Relaxed crystal structures

Ba3SiS (Pnma), relaxed in r2SCAN+rVV10:
{"group": "Pnma", "cell": {"a": 8.503, "b": 11.55, "c": 7.905}, "sites": [["Ba", "4c", 0.0567, 0.25, 0.1291], ["Ba", "8d", 0.1866, 0.0687, 0.6827], ["Si", "4c", 0.4227, 0.25, -0.0266], ["S", "4a", 0, 0, 0]]}

BaSiS3 (Pnma), relaxed in r2SCAN+rVV10:
{"group": "Pnma", "cell": {"a": 5.811, "b": 13.538, "c": 6.127}, "sites": [["Ba", "4a", 0, 0, 0], ["Si", "4c", 0.8937, 0.25, 0.399], ["S", "4c", 0.0159, 0.25, 0.0631], ["S", "8d", -0.0061, 0.112, 0.5185]]}

BaSiO3 (Pnma), relaxed in r2SCAN+rVV10:
{"group": "Pnma", "cell": {"a": 4.822, "b": 11.031, "c": 5.448}, "sites": [["Ba", "4a", 0, 0, 0], ["Si", "4c", 0.9458, 0.25, 0.425], ["O", "4c", 0.108, 0.25, 0.1516], ["O", "8d", 0.0074, 0.1218, 0.5489]]}
